Relaxed surfaces of Li2CrO4 (R-3)

Miller indices refer to the conventional cell with roughly a = 14.0 Å, c = 9.4 Å. A slab's termination, or an adsorbate's site, needn't be the most stable one. Unless it was free, the lattice is the bulk crystal's, which may come from another functional.

A (11-20) slab (12 Cr, 24 Li and 48 O atoms), relaxed in r2SCAN+U:
84
Lattice="8.6299 0 0 3.3474 8.6867 0 0 0 28.355" pbc="T T F"
O 7.497 0.893 7.316
O 2.265 1.827 7.622
O 3.267 4.291 7.551
Cr 2.716 3.103 8.504
Li 3.866 5.748 8.482
Li 1.551 0.399 8.56
Cr 7.304 1.225 8.85
Li 8.337 4.18 8.968
O 7.032 2.851 9.066
O 1.425 3.661 9.393
O 8.022 6.044 9.386
O 6.025 0.353 9.466
O 5.422 5.518 9.524
O 6.267 8.08 9.515
O 8.705 0.771 9.623
O 3.887 2.648 9.584
Li 9.519 7.189 9.576
O 2.689 6.508 9.732
Li 4.266 0.842 10.035
Li 5.499 3.569 9.955
Cr 6.59 6.552 10.018
Li 1.586 3.516 11.293
Cr 2.678 6.448 11.374
Li 0.428 0.674 11.469
O 6.715 6.527 11.65
O 9.804 6.992 11.794
O 5.84 3.544 11.879
O 2.897 4.914 11.89
O 4.384 0.733 11.999
O 1.942 1.747 11.992
O 3.822 7.443 11.979
O 8.471 3.991 12.109
O 7.488 1.473 12.251
Li 6.127 0.113 12.515
Li 8.355 5.904 12.531
Cr 7.22 3.047 12.606
Cr 3.164 1.245 12.961
Li 4.337 4.096 12.965
Li 5.421 7.023 13.024
O 3.681 2.494 13.9
O 5.986 8.686 13.888
O 4.954 5.502 14.124
O 7.023 3.185 14.231
O 5.992 0.001 14.467
O 8.296 6.193 14.455
Li 6.556 1.664 15.331
Li 7.64 4.591 15.39
Cr 8.813 7.442 15.394
Cr 4.758 5.64 15.749
Li 3.623 2.783 15.824
Li 5.85 8.574 15.84
O 4.489 7.214 16.104
O 3.506 4.696 16.246
O 8.156 1.244 16.376
O 10.036 6.939 16.363
O 7.593 7.954 16.356
O 9.081 3.773 16.465
O 6.138 5.143 16.476
O 2.174 1.695 16.561
O 5.262 2.16 16.705
Li 11.55 8.012 16.886
Cr 9.299 2.239 16.981
Li 10.391 5.17 17.062
Cr 5.388 2.135 18.337
Li 7.712 7.845 18.32
Li 6.478 5.118 18.4
O 9.288 2.179 18.623
O 3.273 7.915 18.732
O 5.71 0.607 18.84
Li 2.458 1.497 18.779
O 6.555 3.169 18.831
O 8.09 6.039 18.771
O 5.952 8.334 18.889
O 3.955 2.643 18.969
O 10.553 5.026 18.962
O 4.945 5.836 19.289
Li 3.64 4.507 19.387
Cr 4.673 7.461 19.505
Li 10.426 8.287 19.795
Li 8.112 2.938 19.873
Cr 9.262 5.584 19.851
O 9.712 6.86 20.733
O 8.71 4.395 20.804
O 4.481 7.793 21.039

A (21-31) slab (18 Cr, 36 Li and 72 O atoms), relaxed in r2SCAN+U:
126
Lattice="8.6299 0 0 0.7062 14.779 0 0 0 26.3778" pbc="T T F"
O 1.862 2.017 7.448
O 2.882 7.74 7.576
O 8.509 12.603 7.619
O 5.487 8.23 7.717
Li 1.178 13.993 7.655
Li 3.585 1.483 7.873
O 8.168 3.179 7.876
Li 2.121 6.089 7.901
Li 6.971 9.301 7.912
O 4.863 2.845 8.048
O 2.829 13.064 8.249
O 8.594 8.42 8.253
Li 2.384 11.136 8.409
Cr 0.638 2.171 8.507
Cr 4.068 8.358 8.493
Li 7.63 4.79 8.616
O 8.618 0.665 8.75
O 3.213 4.817 8.733
O 3.776 9.966 8.811
O 6.846 10.91 8.906
Cr 8.143 11.924 9.046
Cr 4.584 3.995 9.139
O 0.516 5.967 9.139
O 5.874 5.024 9.242
O 3.371 0.379 9.413
O 0.845 11.074 9.512
Cr 8.75 7.543 9.594
Cr 3.455 13.659 9.656
O 1.165 2.806 9.95
O 4.169 7.53 9.921
Li 5.128 10.846 9.879
Li 1.792 4.62 10.049
O 7.831 13.101 10.148
O 4.643 12.693 10.23
Li 5.713 6.538 10.441
O 7.336 7.602 10.424
Li 9.098 14.556 10.443
O 1.291 8.19 10.534
O 4.333 3.294 10.61
O 2.246 13.724 10.757
Li 3.928 1.449 10.957
Li 1.228 10.072 11.092
Li 6.22 13.397 11.2
Li 2.867 7.32 11.302
O 5.23 9.889 11.592
O 5.478 0.522 11.685
O 2.331 5.489 11.67
Li 0.988 2.217 11.802
Li 6.924 8.955 11.837
O 8.093 1.034 11.867
O 2.772 10.828 11.999
O 8.255 10.373 12.153
O 2.599 1.272 12.34
Li 4.936 3.986 12.306
O 5.593 5.849 12.302
Li 2.326 12.668 12.403
Cr 6.649 1.175 12.629
Cr 3.969 9.906 12.643
O 6.593 12.38 12.808
O 6.341 2.761 12.934
O 3.402 8.382 12.859
O 0.828 3.766 13.063
Cr 2.086 4.821 13.149
Cr 7.957 11.574 13.229
O 9.215 12.629 13.315
O 3.702 13.634 13.444
O 6.64 8.012 13.519
O 3.449 4.015 13.57
Cr 2.688 0.441 13.749
Cr 6.073 6.488 13.735
O 6.737 0.344 14.038
Li 7.716 3.727 13.975
O 4.449 10.546 14.076
Li 5.106 12.408 14.072
O 1.788 6.021 14.225
O 7.271 5.567 14.379
O 1.243 0.582 14.511
Li 3.118 7.44 14.541
Li 9.054 14.177 14.575
O 3.858 1.094 14.693
O 7.712 10.906 14.708
O 4.812 6.505 14.785
Li 7.175 9.074 15.076
Li 3.822 2.997 15.178
Li 8.814 6.323 15.286
Li 5.408 0.167 15.421
O 7.796 2.671 15.621
O 8.751 8.205 15.844
O 5.71 13.101 15.768
Li 0.944 1.838 15.935
Li 4.33 9.857 15.937
O 2.707 8.793 15.954
O 5.399 3.702 16.148
O 2.211 3.293 16.23
Li 8.251 11.774 16.329
O 8.878 13.589 16.428
Li 4.914 5.549 16.499
O 5.874 8.864 16.457
Cr 6.588 2.736 16.722
Cr 1.292 8.852 16.783
O 0.568 5.32 16.866
O 5.965 1.237 16.965
O 4.168 11.37 17.136
O 0.897 10.428 17.239
Cr 5.458 12.399 17.238
Cr 1.9 4.47 17.332
O 3.196 5.484 17.472
O 0.718 0.951 17.628
O 6.267 6.428 17.567
O 6.829 11.578 17.645
Li 2.412 11.605 17.762
Cr 5.974 8.037 17.885
Cr 0.775 14.223 17.871
Li 7.658 5.259 17.969
O 7.214 3.331 18.129
O 1.448 7.974 18.125
O 5.18 13.55 18.329
Li 5.751 0.133 18.505
Li 3.071 7.094 18.466
Li 7.921 10.306 18.477
O 1.874 13.216 18.502
Li 0.234 2.402 18.723
O 4.556 8.165 18.661
O 1.534 3.792 18.759
O 7.16 8.655 18.802
O 8.181 14.378 18.93

A (01-12) slab (18 Cr, 36 Li and 72 O atoms), relaxed in r2SCAN+U:
126
Lattice="8.6299 0 0 0 13.9477 0 0 0 27.7182" pbc="T T F"
O 5.68 0.371 7.435
Li 0.633 7.343 7.63
O 7.605 2.181 7.828
O 3.186 4.643 7.841
O 0.588 5.365 7.786
Li 4.568 12.91 7.804
O 8.613 9.049 8.023
Li 3.765 2.917 8.238
Li 7.98 3.976 8.279
Cr 6.428 1.318 8.533
O 2.349 7.102 8.528
Cr 2.032 5.489 8.59
O 2.957 11.951 8.557
O 2.339 1.846 8.83
O 5.314 2.373 9.147
O 5.451 11.764 9.127
Li 1.277 12.664 9.126
O 5.802 6.687 9.221
Li 5.594 8.543 9.242
O 8.49 11.432 9.276
O 3.982 9.553 9.372
Cr 8.485 9.791 9.46
Cr 3.997 11.182 9.581
O 7.048 0.395 9.765
O 7.365 4.642 9.967
Li 2.657 8.277 9.992
Li 6.988 12.429 10.056
O 1.861 5.001 10.152
O 7.066 9.335 10.157
Cr 1.962 1.53 10.371
Cr 6.179 5.684 10.436
O 1.096 9.335 10.437
O 1.692 13.855 10.53
O 0.588 2.329 10.798
Li 4.926 2.861 10.947
O 4.858 4.808 10.88
Li 0.291 4.212 11.021
O 3.688 11.564 11.142
Li 7.69 1.278 11.398
O 3.201 1.986 11.358
Li 3.173 5.44 11.535
O 3.331 7.4 11.633
O 6.712 6.572 11.72
Li 6.893 8.492 11.885
O 6.794 12.005 11.993
Li 2.327 12.755 11.962
O 6.255 2.318 12.286
Li 1.139 9.79 12.346
O 5.164 9.185 12.422
O 0.788 11.684 12.438
Li 5.109 11.126 12.481
O 8.291 0.103 12.867
O 0.197 4.65 12.908
Cr 3.882 8.279 12.903
Cr 8.051 12.433 12.959
O 8.265 8.906 13.2
Li 3.11 1.611 13.276
O 2.827 4.759 13.334
Li 7.274 5.71 13.358
O 2.695 9.294 13.405
O 3.057 13.611 13.573
Cr 5.993 2.822 13.826
O 1.501 2.515 13.863
Cr 1.408 4.152 13.892
O 5.9 4.459 13.855
O 4.344 7.31 14.145
O 4.706 11.628 14.313
Li 0.127 1.264 14.361
O 4.574 2.215 14.384
Li 4.291 5.362 14.442
O 7.766 12.015 14.518
O 7.204 2.324 14.81
Cr 7.98 8.488 14.76
Cr 3.519 12.643 14.815
O 7.74 6.871 14.852
Li 2.292 9.796 15.238
O 6.613 9.237 15.28
O 2.237 11.737 15.296
O 1.146 4.655 15.432
Li 6.262 11.132 15.373
O 0.607 8.917 15.725
Li 5.074 8.166 15.756
Li 0.508 12.43 15.833
O 0.69 0.402 15.998
O 4.07 13.522 16.085
Li 4.228 1.533 16.183
Li 8.341 5.696 16.321
O 4.2 4.988 16.361
O 3.713 9.357 16.576
Li 7.111 2.762 16.697
O 2.543 2.166 16.838
Li 2.475 4.113 16.771
O 6.813 4.645 16.92
O 5.709 7.067 17.189
Cr 1.222 1.29 17.282
Cr 5.439 5.444 17.347
O 6.305 11.586 17.281
O 5.54 1.973 17.567
O 0.335 11.587 17.561
Li 0.413 8.493 17.662
Li 4.744 12.645 17.726
O 0.036 2.332 17.752
O 0.354 6.578 17.954
Cr 3.404 9.739 18.138
Cr 7.546 11.131 18.258
O 3.419 11.369 18.346
O 7.541 9.49 18.442
O 1.599 0.287 18.497
Li 1.808 12.378 18.476
O 2.087 4.601 18.571
Li 6.124 8.258 18.592
O 1.95 9.157 18.592
O 5.063 5.128 18.888
Cr 5.369 1.485 19.128
Cr 0.973 5.656 19.185
O 4.444 8.97 19.162
O 5.052 13.819 19.19
Li 8.052 2.998 19.44
Li 3.636 4.057 19.48
O 7.418 11.873 19.695
O 6.813 1.608 19.932
O 4.215 2.331 19.877
O 8.426 4.793 19.89
Li 2.833 8.011 19.914
Li 6.768 13.578 20.088
O 1.722 6.603 20.283

A (3-1-21) slab (18 Cr, 36 Li and 72 O atoms), relaxed in r2SCAN+U:
126
Lattice="8.6299 0 0 -0.7062 14.779 0 0 0 26.4262" pbc="T T F"
O 7.961 4.373 7.333
O 5.277 8.946 7.33
O 2.982 0.459 7.389
Li 7.595 6.219 7.414
Li 1.942 2.049 7.457
O 2.715 9.569 7.597
Li 4.627 1.83 7.912
O 3.296 3.177 8.219
O 0.327 7.395 8.242
O 6.404 2.423 8.34
Cr 3.985 8.963 8.315
O 0.424 2.208 8.503
Cr 7.796 3.28 8.518
Li 6.251 10.107 8.543
O 3.155 12.944 8.506
O 6.551 11.977 8.589
Li 1.988 6.701 8.799
Cr 2.638 14.43 8.775
O 3.646 7.418 8.874
O 6.648 6.691 9.036
O 4.566 0.582 9.448
Cr 7.928 7.592 9.512
O 4.472 9.935 9.616
O 6.938 14.436 9.567
Li 6.36 0.975 9.656
Cr 3.194 3.862 9.715
O 2.005 4.984 9.719
O 7.5 9.154 9.738
Li 0.55 0.74 9.81
Li 4.938 6.472 9.811
O 1.371 14.398 9.824
Li 3.719 11.671 9.924
Cr 6.631 12.853 9.934
O 7.759 4.028 9.982
O 4.624 4.57 10.064
O 5.191 12.728 10.725
O 2.908 2.699 10.841
Li 0.462 5.071 10.914
O -0.011 6.968 10.869
O 7.835 12.253 10.894
Li 6.157 3.929 11.06
Li 4.251 1.318 11.193
Li 0.965 13.009 11.159
Li 7.675 10.37 11.314
Li 4.724 9.217 11.38
O 2.301 11.566 11.387
O 6.13 1.943 11.486
O 5.315 7.318 11.521
O 0.13 1.484 11.582
O 0.569 9.689 12.25
Li 1.606 2.514 12.273
Cr 7.371 1.363 12.435
O 6.063 10.176 12.414
O 3.295 14.685 12.423
Li 4.78 13.425 12.456
O 1.091 4.335 12.623
O 6.291 5.055 12.642
Li 0.173 7.851 12.634
O 3.185 9.323 12.599
Cr 1.993 10.45 12.552
O 6.389 14.588 12.834
Cr 5.842 6.627 12.899
O 0.815 13.893 12.928
O 7.108 7.467 13.498
Cr 2.082 14.734 13.528
O 1.535 6.773 13.592
O 2.339 1.527 13.785
O 7.539 2.247 13.803
O 4.739 12.038 13.827
Li 7.75 13.51 13.793
Cr 5.93 10.911 13.874
Cr 1.259 5.219 13.991
O 4.628 6.675 14.003
Li 3.143 7.936 13.97
O 1.86 11.185 14.012
Li 7.024 4.067 14.153
O 7.354 11.671 14.176
O -0.13 5.097 14.844
O 2.5 4.638 14.94
O 2.609 14.042 14.905
O 5.622 9.794 15.039
Li 3.199 12.144 15.046
Li 0.248 10.991 15.112
Li 4.379 5.264 15.234
Li 6.958 8.352 15.268
Li 2.473 2.653 15.367
Li 8.168 1.511 15.512
O 0.088 9.107 15.532
O 5.722 3.882 15.585
O 7.934 14.393 15.557
O 2.732 8.633 15.702
O 4.006 2.011 16.362
O 0.871 2.554 16.445
Cr 1.293 8.507 16.492
Li 4.205 9.689 16.502
Li 3.692 0.11 16.615
Li 8.08 5.842 16.616
O 6.552 6.962 16.602
O 6.625 1.598 16.708
Cr 5.436 2.719 16.711
O 0.424 12.207 16.688
Li 2.27 5.607 16.77
O 3.452 11.425 16.811
O 0.986 6.925 16.859
Cr -0.004 13.768 16.914
O 4.064 6 16.978
O 1.276 14.67 17.391
O 4.278 13.943 17.552
Li 5.935 14.66 17.627
Cr 5.286 6.931 17.651
O 1.373 9.383 17.837
Cr 0.834 3.302 17.908
O 8.206 4.373 17.923
O 4.768 8.417 17.92
Li 1.673 11.253 17.883
O 2.226 4.158 18.086
Cr 3.938 12.398 18.111
O 5.334 3.405 18.207
O 7.597 13.965 18.184
Li 4.003 4.751 18.514
O 5.209 11.792 18.83
Li 1.035 0.363 19.012
Li 6.688 4.533 18.969
O 5.648 6.123 19.037
O 0.669 2.209 19.093
O 2.647 12.415 19.096
